Relaxed structures from a DFT study of a Si vacancy near the interface of pseudomorphic Si0.75Ge0.25 on Si(001)

They can include metastable forms and reference structures, such as a clean host or a free molecule. Learned potentials proposed many of the starting structures, and made any amorphous part.

A periodic cell (Ge30Si209, charge -2), relaxed in r2SCAN:
239
Lattice="12.174 0 0 0 12.174 0 0 0 32.9198" pbc="T T T"
Si 7.91 0.633 0.657
Si 11.554 1.89 0.663
Si 3.024 3.065 0.686
Si 6.666 4.318 0.664
Ge 10.328 5.507 0.682
Si 1.82 6.713 0.688
Si 5.461 7.953 0.685
Ge 9.115 9.162 0.689
Ge 0.621 10.337 0.668
Si 4.258 11.593 0.696
Si 2.396 4.877 2.046
Si 6.098 6.135 2.039
Ge 0.004 0.056 2.063
Si 3.648 1.244 2.062
Ge 7.298 2.47 2.061
Si 10.955 3.663 2.083
Si 9.743 7.335 2.1
Si 1.223 8.507 2.091
Si 4.85 9.764 2.071
Si 8.467 11.007 2.064
Si 5.462 1.816 3.446
Si 0.592 4.294 3.446
Ge 4.242 5.514 3.426
Si 7.907 6.729 3.425
Si 6.668 10.373 3.445
Si 1.855 0.63 3.453
Si 9.154 3.048 3.461
Si 11.575 7.912 3.464
Si 3.035 9.153 3.455
Ge 10.303 11.587 3.48
Si 6.083 0.018 4.83
Ge 8.527 4.893 4.845
Si -0.001 6.093 4.849
Si 3.608 7.333 4.835
Si 7.292 8.533 4.782
Si 10.968 9.726 4.82
Si 2.46 10.99 4.815
Si 9.714 1.259 4.883
Ge 1.202 2.451 4.86
Ge 4.864 3.641 4.868
Si 7.885 0.647 6.219
Si 10.38 5.471 6.249
Si 1.821 6.688 6.223
Ge 5.479 7.89 6.201
Ge 9.134 9.087 6.2
Ge 0.618 10.373 6.22
Si 4.259 11.621 6.197
Si 11.531 1.832 6.266
Si 3.027 3.055 6.279
Si 6.705 4.259 6.26
Si 12.171 0.031 7.643
Si 3.654 1.228 7.62
Si 7.302 2.443 7.622
Si 10.958 3.654 7.641
Si 2.429 4.88 7.626
Si 6.08 6.056 7.627
Si 9.721 7.253 7.621
Si 1.207 8.501 7.586
Ge 4.88 9.788 7.601
Ge 8.535 10.979 7.616
Si 1.835 0.624 8.995
Si 5.478 1.848 8.987
Si 9.127 3.026 9.003
Si 0.618 4.259 9.008
Si 4.264 5.439 8.997
Si 7.906 6.644 8.983
Ge 11.557 7.908 9.01
Ge 3.008 9.136 9.008
Si 6.71 10.348 9.008
Si 10.377 11.57 9.028
Ge 6.117 0.018 10.387
Si 9.735 1.205 10.378
Si 1.258 2.443 10.372
Si 4.871 3.636 10.395
Si 8.49 4.836 10.367
Si 0.029 6.065 10.397
Ge 3.66 7.258 10.422
Ge 7.314 8.493 10.39
Si 10.954 9.754 10.419
Si 2.38 10.978 10.384
Si 7.956 0.611 11.799
Ge 11.596 1.78 11.759
Si 3.054 3.034 11.779
Si 6.695 4.239 11.771
Ge 10.328 5.488 11.753
Si 1.814 6.652 11.812
Si 5.5 7.854 11.815
Si 9.141 9.144 11.792
Si 0.612 10.325 11.781
Ge 4.225 11.561 11.778
Si 7.331 2.432 13.148
Si 1.242 8.504 13.143
Si 3.624 1.218 13.175
Ge 10.966 3.635 13.199
Si 2.452 4.838 13.176
Si 6.096 6.037 13.184
Si 9.706 7.318 13.156
Ge 4.883 9.693 13.204
Si 8.535 10.953 13.17
Si 0.017 12.115 13.179
Si 1.835 0.545 14.541
Si 7.917 6.677 14.545
Ge 11.561 7.918 14.534
Si 10.362 11.528 14.539
Ge 5.496 1.797 14.56
Si 9.107 3.035 14.563
Si 0.656 4.222 14.557
Si 4.268 5.436 14.564
Si 3.024 9.077 14.575
Si 6.738 10.336 14.572
Ge 9.738 1.183 15.947
Si 8.522 4.856 15.921
Si 3.661 7.261 15.933
Si 7.325 8.5 15.92
Si 2.438 10.913 15.929
Ge 1.234 2.375 15.959
Si 4.872 3.63 15.969
Ge 0.027 6.042 15.956
Si 10.958 9.745 15.95
Si 6.113 12.122 15.969
Si 6.715 4.236 17.3
Si 10.33 5.427 17.316
Si 1.868 6.668 17.342
Si 5.496 7.89 17.279
Si 9.139 9.103 17.302
Si 0.619 10.319 17.315
Si 4.263 11.528 17.296
Si 7.922 0.542 17.365
Si 11.574 1.764 17.371
Si 3.075 2.981 17.362
Si 4.882 9.71 18.646
Si 3.637 1.125 18.733
Si 7.317 2.405 18.674
Si 10.958 3.611 18.683
Si 2.445 4.82 18.69
Si 6.097 6.064 18.653
Si 9.748 7.275 18.655
Si 1.233 8.496 18.688
Si 8.59 10.896 18.739
Si 0.023 12.106 18.737
Si 5.486 1.801 20.029
Si 0.613 4.196 20.044
Si 4.277 5.46 20.023
Si 7.918 6.676 20.019
Si 11.557 7.874 20.029
Si 3.073 9.127 20.03
Si 6.702 10.322 20.019
Si 9.149 2.986 20.052
Si 1.834 0.444 20.162
Si 10.446 11.421 20.162
Si 9.79 1.147 21.408
Si 1.223 2.359 21.403
Si 4.868 3.638 21.379
Si 8.536 4.844 21.38
Si 0.029 6.054 21.366
Si 3.63 7.283 21.361
Si 7.292 8.503 21.381
Si 6.105 12.16 21.38
Si 11.153 9.592 21.6
Si 2.364 10.736 21.603
Si 7.931 0.588 22.74
Si 3.012 3.121 22.738
Si 6.692 4.267 22.732
Si 10.37 5.45 22.73
Si 1.722 6.991 22.71
Si 5.445 7.938 22.724
Si 9.135 9.095 22.712
Si 4.261 11.584 22.716
Si 11.626 1.659 22.796
Si 0.912 9.435 23.408
Si 2.368 5.046 24.012
Si 3.625 1.258 24.077
Si 7.306 2.434 24.082
Si 10.983 3.586 24.07
Si 6.065 6.112 24.075
Si 9.737 7.295 24.095
Si 4.861 9.784 24.099
Si 8.551 10.938 24.093
Si 0.099 11.891 24.102
Si 11.635 8.145 25.208
Si 2.843 9.285 25.208
Si 1.792 0.657 25.443
Si 5.456 1.861 25.428
Si 9.13 3.065 25.434
Si 0.598 4.347 25.406
Si 4.202 5.552 25.403
Si 7.894 6.715 25.431
Si 6.7 10.373 25.435
Si 10.366 11.6 25.453
Si 12.164 6.263 26.648
Si 3.546 7.453 26.646
Si 6.076 0.033 26.79
Si 9.728 1.25 26.797
Si 1.209 2.514 26.77
Si 4.839 3.714 26.762
Si 8.509 4.899 26.784
Si 7.29 8.549 26.792
Si 10.926 9.756 26.781
Si 2.442 11.008 26.773
Si 11.563 1.886 28.137
Si 3.031 3.097 28.141
Si 6.669 4.302 28.133
Si 10.365 5.57 28.073
Si 1.8 6.772 28.078
Si 5.4 7.971 28.07
Si 0.597 10.393 28.117
Si 7.896 0.65 28.152
Si 9.112 9.166 28.155
Si 4.247 11.607 28.152
Si 12.171 0.044 29.488
Si 3.642 1.268 29.505
Si 7.276 2.478 29.505
Si 10.953 3.733 29.47
Si 2.416 4.945 29.465
Si 6.033 6.146 29.46
Si 9.719 7.336 29.495
Si 1.205 8.572 29.484
Si 4.859 9.772 29.492
Si 8.504 10.996 29.511
Si 9.12 3.099 30.839
Si 0.607 4.317 30.845
Si 7.87 6.735 30.833
Si 11.554 7.947 30.845
Si 1.816 0.648 30.863
Si 5.46 1.868 30.882
Si 4.233 5.526 30.855
Si 3.037 9.16 30.857
Si 6.676 10.381 30.865
Si 10.344 11.615 30.854
Si 6.072 0.031 32.236
Si 9.733 1.268 32.218
Si 1.207 2.482 32.218
Si 4.837 3.699 32.234
Si 8.471 4.908 32.2
Si 0.008 6.136 32.218
Si 3.637 7.341 32.241
Si 7.265 8.546 32.216
Si 10.944 9.773 32.192
Si 2.462 10.996 32.213

A periodic cell (Ge30Si209, charge -1, net moment 1 μB), relaxed in r2SCAN:
239
Lattice="12.174 0 0 0 12.174 0 0 0 32.9198" pbc="T T T"
Si 7.893 0.583 0.662
Si 11.548 1.844 0.673
Si 3.019 3.022 0.689
Si 6.652 4.267 0.657
Ge 10.313 5.47 0.683
Si 1.807 6.678 0.69
Si 5.446 7.916 0.685
Ge 9.095 9.125 0.685
Ge 0.609 10.3 0.673
Si 4.247 11.554 0.698
Si 2.392 4.844 2.044
Si 6.086 6.094 2.031
Ge 0.001 0.019 2.074
Si 3.645 1.209 2.066
Ge 7.295 2.433 2.061
Si 10.95 3.63 2.082
Si 9.731 7.303 2.098
Si 1.215 8.474 2.095
Si 4.842 9.73 2.074
Si 8.457 10.969 2.069
Si 5.458 1.792 3.449
Si 0.587 4.271 3.444
Ge 4.234 5.491 3.426
Si 7.894 6.7 3.42
Si 1.852 0.606 3.459
Si 9.149 3.023 3.461
Si 11.564 7.889 3.462
Si 3.026 9.13 3.457
Si 6.658 10.346 3.45
Ge 10.293 11.562 3.482
Si 6.082 0 4.833
Ge 8.525 4.874 4.843
Si 12.17 6.075 4.848
Si 3.605 7.315 4.835
Si 7.287 8.51 4.782
Si 10.965 9.707 4.821
Si 2.46 10.971 4.82
Si 9.713 1.241 4.884
Ge 1.202 2.434 4.861
Ge 4.863 3.623 4.869
Si 7.883 0.639 6.22
Si 10.376 5.463 6.247
Si 1.816 6.681 6.222
Ge 5.474 7.883 6.204
Ge 9.128 9.078 6.199
Ge 0.613 10.365 6.22
Si 4.257 11.614 6.2
Si 11.529 1.824 6.267
Si 3.025 3.049 6.28
Si 6.702 4.252 6.26
Si 0 0.029 7.644
Si 3.658 1.227 7.622
Si 7.305 2.441 7.622
Si 10.959 3.651 7.64
Si 2.43 4.879 7.626
Si 6.083 6.055 7.628
Si 9.723 7.25 7.62
Si 1.21 8.5 7.586
Ge 4.884 9.787 7.603
Ge 8.539 10.976 7.615
Si 1.837 0.632 8.996
Si 5.48 1.857 8.988
Si 9.128 3.034 9.004
Si 0.617 4.268 9.007
Si 4.265 5.448 8.996
Si 7.908 6.654 8.983
Ge 11.557 7.918 9.008
Ge 3.01 9.146 9.007
Si 6.714 10.359 9.009
Si 10.378 11.578 9.029
Ge 6.127 0.033 10.39
Si 9.74 1.218 10.38
Si 1.262 2.457 10.37
Si 4.877 3.651 10.394
Si 8.495 4.85 10.366
Si 0.033 6.081 10.394
Ge 3.67 7.274 10.419
Ge 7.326 8.512 10.39
Si 10.963 9.767 10.42
Si 2.39 10.991 10.386
Si 7.963 0.638 11.806
Ge 11.601 1.804 11.76
Si 3.057 3.059 11.775
Si 6.699 4.264 11.771
Ge 10.33 5.516 11.75
Si 1.819 6.679 11.804
Si 5.512 7.882 11.81
Si 9.151 9.172 11.797
Si 0.619 10.349 11.782
Ge 4.235 11.584 11.78
Si 1.256 8.533 13.14
Si 3.631 1.248 13.171
Si 7.339 2.465 13.152
Ge 10.973 3.669 13.195
Si 2.462 4.872 13.165
Si 6.114 6.073 13.179
Si 9.715 7.348 13.159
Ge 4.902 9.721 13.205
Si 8.552 10.986 13.18
Si 0.028 12.144 13.181
Si 1.845 0.584 14.541
Si 0.665 4.268 14.544
Si 4.279 5.489 14.545
Ge 11.573 7.957 14.53
Ge 5.497 1.837 14.557
Si 9.114 3.088 14.565
Si 7.927 6.716 14.554
Si 3.038 9.115 14.571
Si 6.756 10.367 14.579
Si 10.379 11.576 14.551
Ge 1.25 2.43 15.945
Si 4.889 3.696 15.945
Si 8.545 4.909 15.94
Si 3.68 7.306 15.93
Si 7.345 8.536 15.941
Si 10.974 9.784 15.949
Si 2.454 10.952 15.925
Ge 9.754 1.25 15.951
Ge 0.047 6.087 15.952
Si 6.118 12.16 15.959
Si 7.924 0.6 17.343
Si 3.092 3.069 17.329
Si 6.72 4.292 17.296
Si 10.364 5.49 17.334
Si 1.886 6.722 17.337
Si 5.505 7.932 17.293
Si 9.171 9.139 17.32
Si 0.633 10.369 17.308
Si 4.276 11.564 17.298
Si 11.591 1.866 17.371
Si 0.022 0.011 18.686
Si 3.678 1.223 18.665
Si 7.328 2.46 18.658
Si 11.005 3.71 18.735
Si 2.466 4.89 18.695
Si 6.114 6.111 18.667
Si 9.804 7.327 18.701
Si 1.254 8.549 18.687
Si 4.883 9.745 18.674
Si 8.576 10.954 18.704
Si 1.847 0.619 20.032
Si 5.506 1.839 20.016
Si 9.152 3.059 20.031
Si 4.29 5.5 20.04
Si 7.953 6.71 20.018
Si 6.723 10.351 20.022
Si 0.663 4.362 20.123
Si 11.631 7.946 20.096
Si 3.065 9.153 20.064
Si 10.415 11.541 20.093
Si 6.109 0.01 21.37
Si 9.756 1.225 21.382
Si 1.235 2.455 21.382
Si 4.897 3.66 21.381
Si 8.565 4.891 21.389
Si 3.673 7.31 21.419
Si 7.362 8.534 21.376
Si 2.413 10.971 21.425
Si 11.106 9.753 21.52
Si 0.141 6.225 21.562
Si 7.925 0.609 22.733
Si 11.569 1.854 22.732
Si 3.067 3.034 22.732
Si 6.726 4.27 22.737
Si 5.531 7.916 22.708
Si 9.179 9.146 22.742
Si 4.276 11.567 22.709
Si 10.396 5.52 22.753
Si 1.989 6.904 23.04
Si 0.778 10.259 22.998
Si 4.737 9.68 24.035
Si 12.151 0.013 24.062
Si 3.639 1.198 24.085
Si 7.304 2.43 24.09
Si 10.961 3.67 24.095
Si 2.467 4.857 24.085
Si 6.088 6.085 24.09
Si 9.754 7.324 24.11
Si 8.468 10.939 24.092
Si 2.6 8.907 24.893
Si 1.791 0.597 25.438
Si 5.466 1.809 25.436
Si 9.127 3.04 25.445
Si 0.624 4.26 25.441
Si 7.911 6.693 25.448
Si 6.591 10.306 25.412
Si 10.315 11.564 25.432
Si 4.269 5.447 25.459
Si 11.573 7.93 25.458
Si 3.517 7.352 26.611
Si 2.339 10.783 26.58
Si 9.711 1.206 26.802
Si 1.203 2.426 26.802
Si 4.867 3.625 26.807
Si 8.504 4.86 26.803
Si 12.162 6.087 26.789
Si 7.251 8.512 26.785
Si 10.918 9.735 26.793
Si 6.036 12.137 26.781
Si 4.153 11.474 28.037
Si 7.868 0.587 28.144
Si 1.821 6.691 28.119
Si 5.362 7.908 28.053
Si 9.08 9.125 28.145
Si 0.593 10.334 28.11
Si 11.545 1.817 28.157
Si 3.028 3.028 28.156
Si 6.677 4.244 28.163
Si 10.33 5.466 28.151
Si 3.606 1.151 29.455
Si 7.272 2.41 29.517
Si 10.933 3.641 29.522
Si 2.417 4.868 29.498
Si 6.014 6.096 29.459
Si 9.703 7.296 29.497
Si 1.194 8.512 29.485
Si 4.821 9.716 29.459
Si 8.487 10.949 29.514
Si 12.163 12.152 29.494
Si 5.428 1.784 30.848
Si 7.852 6.694 30.831
Si 11.541 7.9 30.847
Si 6.643 10.333 30.845
Si 1.804 0.591 30.865
Si 9.099 3.022 30.875
Si 0.597 4.258 30.867
Si 4.23 5.47 30.871
Si 3.021 9.112 30.855
Si 10.331 11.558 30.856
Si 9.727 1.202 32.239
Si 1.203 2.426 32.228
Si 4.828 3.626 32.22
Si 8.458 4.863 32.199
Si 12.169 6.091 32.221
Si 3.625 7.296 32.241
Si 7.243 8.507 32.209
Si 10.933 9.725 32.198
Si 2.452 10.946 32.217
Si 6.057 12.152 32.23

A periodic cell (Ge30Si209, charge -1, net moment 1 μB), relaxed in r2SCAN:
239
Lattice="12.174 0 0 0 12.174 0 0 0 32.9198" pbc="T T T"
Si 7.908 0.603 0.683
Si 11.557 1.851 0.695
Si 3.041 3.034 0.713
Si 6.683 4.281 0.685
Ge 10.337 5.473 0.706
Si 1.827 6.684 0.704
Si 5.47 7.925 0.701
Ge 9.117 9.134 0.707
Ge 0.627 10.309 0.686
Si 4.271 11.566 0.709
Si 6.106 6.106 2.049
Ge 0.009 0.022 2.088
Si 3.66 1.215 2.08
Ge 7.308 2.443 2.085
Si 10.964 3.634 2.104
Si 2.408 4.853 2.062
Si 9.747 7.308 2.114
Si 1.229 8.48 2.104
Si 4.858 9.739 2.083
Si 8.47 10.979 2.082
Ge 4.25 5.499 3.438
Si 7.909 6.709 3.435
Si 1.862 0.61 3.466
Si 5.468 1.798 3.463
Si 9.162 3.029 3.478
Si 0.601 4.275 3.458
Si 11.578 7.894 3.472
Si 3.039 9.136 3.463
Si 6.67 10.354 3.46
Ge 10.303 11.566 3.495
Si 6.088 0.003 4.841
Si 3.612 7.321 4.841
Si 7.295 8.516 4.79
Si 10.971 9.708 4.829
Si 2.465 10.974 4.825
Si 9.72 1.242 4.894
Ge 1.209 2.435 4.868
Ge 4.868 3.628 4.877
Ge 8.531 4.878 4.854
Si 0.004 6.078 4.855
Si 7.888 0.64 6.225
Si 1.822 6.684 6.225
Ge 5.479 7.886 6.207
Ge 9.134 9.079 6.204
Ge 0.618 10.366 6.223
Si 4.26 11.615 6.203
Si 11.535 1.825 6.271
Si 3.029 3.05 6.285
Si 6.706 4.253 6.264
Si 10.382 5.465 6.252
Si 0 0.027 7.645
Si 3.656 1.225 7.621
Si 7.303 2.44 7.623
Si 10.958 3.651 7.64
Si 2.428 4.879 7.626
Si 6.08 6.054 7.627
Si 9.723 7.249 7.621
Si 1.209 8.499 7.586
Ge 4.881 9.786 7.603
Ge 8.539 10.975 7.616
Si 1.834 0.629 8.993
Si 5.476 1.854 8.984
Si 9.126 3.031 9
Si 0.613 4.267 9.005
Si 4.261 5.447 8.992
Si 7.904 6.65 8.978
Ge 11.556 7.915 9.006
Ge 3.006 9.144 9.004
Si 6.71 10.355 9.004
Si 10.376 11.574 9.026
Ge 6.117 0.027 10.38
Si 9.733 1.212 10.372
Si 1.253 2.453 10.363
Si 4.866 3.646 10.385
Si 8.488 4.845 10.358
Si 0.026 6.076 10.39
Ge 3.66 7.27 10.413
Ge 7.315 8.504 10.381
Si 10.953 9.761 10.415
Si 2.378 10.986 10.379
Ge 10.321 5.508 11.741
Si 7.951 0.628 11.79
Ge 11.591 1.797 11.75
Si 3.045 3.056 11.764
Si 6.688 4.258 11.756
Si 1.81 6.675 11.798
Si 5.5 7.876 11.799
Si 9.137 9.159 11.784
Si 0.607 10.342 11.775
Ge 4.222 11.579 11.768
Si 7.322 2.454 13.129
Si 9.699 7.336 13.147
Si 1.239 8.525 13.133
Si 3.612 1.243 13.152
Ge 10.958 3.658 13.182
Si 2.449 4.866 13.156
Si 6.097 6.064 13.162
Ge 4.881 9.715 13.189
Si 8.529 10.972 13.158
Si 0.01 12.134 13.17
Si 1.829 0.574 14.524
Ge 5.478 1.833 14.529
Si 9.094 3.071 14.541
Si 0.647 4.26 14.529
Si 4.267 5.479 14.533
Si 7.907 6.7 14.534
Ge 11.554 7.945 14.519
Si 10.352 11.557 14.525
Si 3.022 9.107 14.559
Si 6.732 10.362 14.558
Ge 9.717 1.223 15.918
Ge 1.231 2.418 15.922
Si 4.877 3.682 15.928
Si 8.514 4.884 15.914
Ge 0.017 6.072 15.939
Si 3.661 7.295 15.914
Si 7.315 8.524 15.908
Si 10.946 9.772 15.931
Si 2.436 10.944 15.91
Si 6.087 12.159 15.93
Si 7.879 0.602 17.318
Si 11.556 1.835 17.317
Si 3.08 3.05 17.3
Si 6.702 4.27 17.291
Si 10.321 5.467 17.305
Si 1.864 6.702 17.312
Si 5.49 7.917 17.273
Si 9.127 9.133 17.286
Si 0.609 10.359 17.281
Si 4.26 11.556 17.282
Si 1.225 8.533 18.648
Si 4.877 9.734 18.647
Si 0 0.007 18.653
Si 3.661 1.213 18.652
Si 7.299 2.443 18.674
Si 10.953 3.658 18.674
Si 2.448 4.862 18.66
Si 6.092 6.093 18.651
Si 9.735 7.309 18.654
Si 8.516 10.953 18.662
Si 1.827 0.609 20.009
Si 5.473 1.818 20.037
Si 9.132 3.051 20.04
Si 0.616 4.275 20.02
Si 4.269 5.48 20.012
Si 7.909 6.707 20.027
Si 11.565 7.914 20.004
Si 3.055 9.135 20.008
Si 6.698 10.337 20.03
Si 10.351 11.563 20.009
Si 9.739 1.207 21.383
Si 1.219 2.438 21.372
Si 4.872 3.661 21.385
Si 8.548 4.897 21.399
Si 0.065 6.121 21.381
Si 3.624 7.291 21.366
Si 7.305 8.522 21.414
Si 10.992 9.753 21.369
Si 2.385 10.94 21.37
Si 6.063 12.15 21.399
Si 7.903 0.591 22.74
Si 11.58 1.788 22.74
Si 3.028 3.087 22.742
Si 6.71 4.276 22.74
Si 10.413 5.512 22.738
Si 5.437 7.917 22.738
Si 9.175 9.127 22.739
Si 4.202 11.538 22.74
Si 1.787 6.926 22.783
Si 0.665 10.14 22.77
Si 2.433 4.988 24.037
Si 0 12.062 24.038
Si 3.616 1.22 24.082
Si 7.305 2.433 24.09
Si 10.991 3.653 24.082
Si 6.153 6.124 24.099
Si 10.012 7.395 24.12
Si 4.593 9.649 24.116
Si 8.454 10.918 24.099
Si 1.783 0.58 25.436
Si 5.459 1.819 25.434
Si 9.149 3.048 25.436
Si 0.648 4.296 25.436
Si 4.28 5.502 25.434
Si 8.057 6.747 25.422
Si 2.569 8.96 25.435
Si 6.547 10.292 25.42
Si 10.326 11.539 25.437
Si 12.013 8.077 25.467
Si 9.74 1.21 26.791
Si 1.216 2.438 26.783
Si 4.865 3.658 26.786
Si 8.545 4.885 26.788
Si 0.049 6.126 26.805
Si 3.596 7.305 26.797
Si 7.302 8.52 26.784
Si 10.995 9.741 26.814
Si 2.372 10.91 26.789
Si 6.054 12.152 26.786
Si 7.898 0.598 28.138
Si 6.698 4.266 28.14
Si 10.367 5.499 28.146
Si 5.46 7.909 28.13
Si 9.134 9.133 28.144
Si 4.227 11.535 28.139
Si 11.565 1.839 28.157
Si 3.043 3.035 28.154
Si 1.844 6.659 28.218
Si 0.588 10.387 28.217
Si 3.642 1.202 29.509
Si 7.296 2.43 29.503
Si 10.96 3.666 29.519
Si 6.066 6.083 29.503
Si 9.729 7.307 29.511
Si 1.218 8.524 29.53
Si 4.87 9.728 29.506
Si 8.525 10.962 29.512
Si 12.168 0.035 29.556
Si 2.444 4.838 29.555
Si 1.83 0.62 30.902
Si 5.47 1.819 30.875
Si 9.122 3.043 30.869
Si 0.609 4.253 30.9
Si 4.265 5.468 30.901
Si 7.893 6.697 30.864
Si 11.558 7.91 30.874
Si 3.054 9.122 30.885
Si 6.692 10.348 30.87
Si 10.338 11.584 30.889
Si 8.49 4.866 32.222
Si 0.014 6.097 32.242
Si 7.272 8.515 32.229
Si 10.948 9.739 32.217
Si 2.474 10.96 32.237
Si 6.085 12.171 32.243
Si 9.732 1.228 32.257
Si 1.218 2.437 32.268
Si 4.863 3.641 32.259
Si 3.651 7.3 32.262

A periodic cell (Ge30Si209, charge -1, net moment 1 μB), relaxed in r2SCAN:
239
Lattice="12.174 0 0 0 12.174 0 0 0 32.9198" pbc="T T T"
Si 7.905 0.582 0.658
Si 11.557 1.837 0.673
Si 3.024 3.014 0.688
Si 6.659 4.259 0.654
Ge 10.327 5.463 0.691
Si 1.815 6.67 0.692
Si 5.454 7.909 0.684
Ge 9.105 9.122 0.687
Ge 0.616 10.294 0.674
Si 4.254 11.548 0.698
Si 2.397 4.836 2.044
Si 6.092 6.087 2.03
Ge 0.007 0.013 2.075
Si 3.65 1.202 2.066
Ge 7.302 2.428 2.06
Si 10.959 3.622 2.086
Si 9.738 7.298 2.099
Si 1.22 8.468 2.095
Si 4.847 9.724 2.073
Si 8.463 10.966 2.068
Si 5.463 1.788 3.448
Si 0.593 4.266 3.447
Ge 4.239 5.487 3.426
Si 7.898 6.697 3.419
Si 6.662 10.344 3.448
Si 1.856 0.602 3.46
Si 9.154 3.02 3.461
Si 11.569 7.887 3.464
Si 3.031 9.127 3.457
Ge 10.297 11.56 3.483
Ge 8.527 4.871 4.843
Si 12.172 6.072 4.848
Si 3.607 7.311 4.834
Si 7.289 8.507 4.78
Si 10.967 9.704 4.822
Si 2.462 10.968 4.821
Si 6.084 12.17 4.832
Si 9.715 1.238 4.885
Ge 1.205 2.43 4.863
Ge 4.866 3.62 4.868
Si 7.883 0.638 6.22
Si 10.376 5.463 6.247
Si 1.817 6.681 6.222
Ge 5.475 7.882 6.202
Ge 9.128 9.077 6.198
Ge 0.614 10.365 6.221
Si 4.258 11.612 6.2
Si 11.53 1.824 6.267
Si 3.027 3.048 6.28
Si 6.703 4.251 6.26
Si 12.172 0.028 7.645
Si 3.656 1.226 7.622
Si 7.303 2.44 7.622
Si 10.956 3.651 7.639
Si 2.429 4.878 7.625
Si 6.082 6.055 7.627
Si 9.721 7.25 7.62
Si 1.208 8.499 7.586
Ge 4.883 9.786 7.603
Ge 8.537 10.975 7.615
Si 1.833 0.634 8.996
Si 5.477 1.858 8.987
Si 9.125 3.036 9.003
Si 0.613 4.271 9.006
Si 4.263 5.45 8.995
Si 7.905 6.656 8.983
Ge 11.554 7.92 9.008
Ge 3.006 9.148 9.006
Si 6.711 10.36 9.009
Si 10.374 11.58 9.03
Ge 6.121 0.034 10.39
Si 9.734 1.22 10.38
Si 1.255 2.46 10.368
Si 4.872 3.652 10.392
Si 8.49 4.852 10.366
Si 0.028 6.083 10.393
Ge 3.665 7.276 10.418
Ge 7.321 8.514 10.392
Si 10.957 9.77 10.421
Si 2.383 10.993 10.385
Ge 10.324 5.521 11.75
Si 7.955 0.641 11.806
Ge 11.593 1.81 11.76
Si 3.048 3.064 11.77
Si 6.693 4.268 11.769
Si 1.813 6.684 11.803
Si 5.504 7.884 11.81
Si 9.144 9.176 11.8
Si 0.612 10.355 11.783
Ge 4.227 11.588 11.78
Si 1.247 8.537 13.14
Si 3.617 1.255 13.166
Si 7.329 2.469 13.151
Ge 10.963 3.675 13.195
Si 2.455 4.877 13.163
Si 6.104 6.075 13.179
Si 9.707 7.352 13.161
Ge 4.892 9.724 13.203
Si 8.543 10.992 13.182
Si 0.018 12.151 13.181
Si 1.834 0.593 14.541
Ge 5.479 1.849 14.55
Si 0.657 4.276 14.542
Si 4.268 5.493 14.547
Ge 11.564 7.964 14.531
Si 9.103 3.094 14.564
Si 7.916 6.719 14.553
Si 3.028 9.122 14.571
Si 6.743 10.374 14.578
Si 10.369 11.587 14.554
Si 6.095 -0.001 15.947
Ge 1.241 2.441 15.946
Si 8.529 4.911 15.941
Si 3.667 7.312 15.929
Si 7.33 8.54 15.937
Si 10.962 9.792 15.949
Si 2.441 10.96 15.923
Ge 9.745 1.262 15.956
Si 4.873 3.7 15.951
Ge 0.037 6.092 15.951
Si 7.895 0.62 17.325
Si 3.077 3.075 17.34
Si 6.702 4.299 17.302
Si 10.352 5.492 17.327
Si 1.875 6.728 17.338
Si 5.491 7.94 17.293
Si 9.155 9.147 17.313
Si 0.621 10.38 17.308
Si 4.26 11.575 17.296
Si 11.586 1.884 17.377
Si 0.011 0.025 18.686
Si 3.658 1.224 18.677
Si 7.312 2.468 18.664
Si 11 3.73 18.747
Si 2.454 4.902 18.705
Si 6.098 6.121 18.672
Si 9.789 7.327 18.686
Si 1.239 8.556 18.684
Si 4.865 9.756 18.668
Si 8.532 10.972 18.672
Si 5.489 1.841 20.024
Si 9.141 3.073 20.033
Si 7.945 6.714 20.012
Si 6.701 10.36 20.016
Si 10.358 11.579 20.038
Si 1.831 0.613 20.057
Si 0.659 4.39 20.148
Si 4.277 5.51 20.054
Si 11.607 7.954 20.079
Si 3.051 9.163 20.06
Si 6.08 0.006 21.379
Si 9.737 1.236 21.378
Si 1.225 2.467 21.393
Si 4.891 3.669 21.388
Si 8.564 4.905 21.391
Si 3.674 7.338 21.429
Si 7.351 8.539 21.36
Si 11.002 9.786 21.428
Si 2.365 10.941 21.456
Si 0.135 6.274 21.593
Si 7.909 0.608 22.732
Si 11.559 1.846 22.736
Si 3.056 3.066 22.743
Si 6.728 4.272 22.739
Si 5.546 7.917 22.705
Si 9.152 9.142 22.73
Si 4.245 11.553 22.726
Si 10.39 5.538 22.766
Si 0.608 10.212 22.907
Si 2.011 6.989 23.084
Si 3.636 1.21 24.087
Si 7.307 2.431 24.091
Si 10.964 3.675 24.092
Si 2.466 4.901 24.112
Si 6.101 6.087 24.094
Si 9.767 7.347 24.126
Si 4.819 9.686 24.055
Si 8.492 10.947 24.086
Si 12.138 12.157 24.051
Si 2.841 8.801 25.054
Si 11.683 8.024 25.309
Si 1.792 0.562 25.414
Si 5.475 1.794 25.436
Si 9.134 3.043 25.444
Si 0.622 4.271 25.448
Si 7.926 6.695 25.446
Si 6.649 10.309 25.428
Si 10.323 11.562 25.444
Si 4.301 5.416 25.47
Si 2.348 10.747 26.575
Si 12.161 6.154 26.727
Si 3.614 7.274 26.72
Si 9.715 1.207 26.801
Si 1.207 2.407 26.785
Si 4.887 3.598 26.817
Si 8.519 4.863 26.802
Si 7.281 8.504 26.797
Si 10.923 9.703 26.765
Si 6.053 12.128 26.784
Si 4.169 11.451 28.032
Si 7.879 0.583 28.15
Si 3.031 3.009 28.148
Si 10.362 5.482 28.126
Si 1.812 6.673 28.119
Si 5.432 7.893 28.111
Si 9.108 9.12 28.147
Si 0.59 10.308 28.096
Si 11.553 1.812 28.152
Si 6.698 4.234 28.167
Si 3.613 1.134 29.449
Si 7.287 2.403 29.522
Si 10.947 3.649 29.505
Si 2.418 4.851 29.493
Si 6.049 6.071 29.491
Si 9.719 7.287 29.497
Si 1.206 8.501 29.485
Si 4.838 9.709 29.476
Si 8.501 10.94 29.512
Si 0.003 12.14 29.479
Si 5.437 1.774 30.844
Si 7.881 6.682 30.849
Si 11.553 7.892 30.849
Si 1.811 0.579 30.86
Si 9.119 3.021 30.869
Si 0.603 4.247 30.867
Si 4.234 5.458 30.869
Si 3.03 9.103 30.858
Si 6.66 10.332 30.852
Si 10.347 11.55 30.851
Si 9.741 1.198 32.232
Si 1.21 2.415 32.225
Si 4.832 3.615 32.218
Si 8.477 4.851 32.209
Si 0.006 6.082 32.222
Si 3.633 7.285 32.242
Si 7.255 8.5 32.212
Si 10.943 9.718 32.197
Si 2.459 10.938 32.218
Si 6.067 12.149 32.233
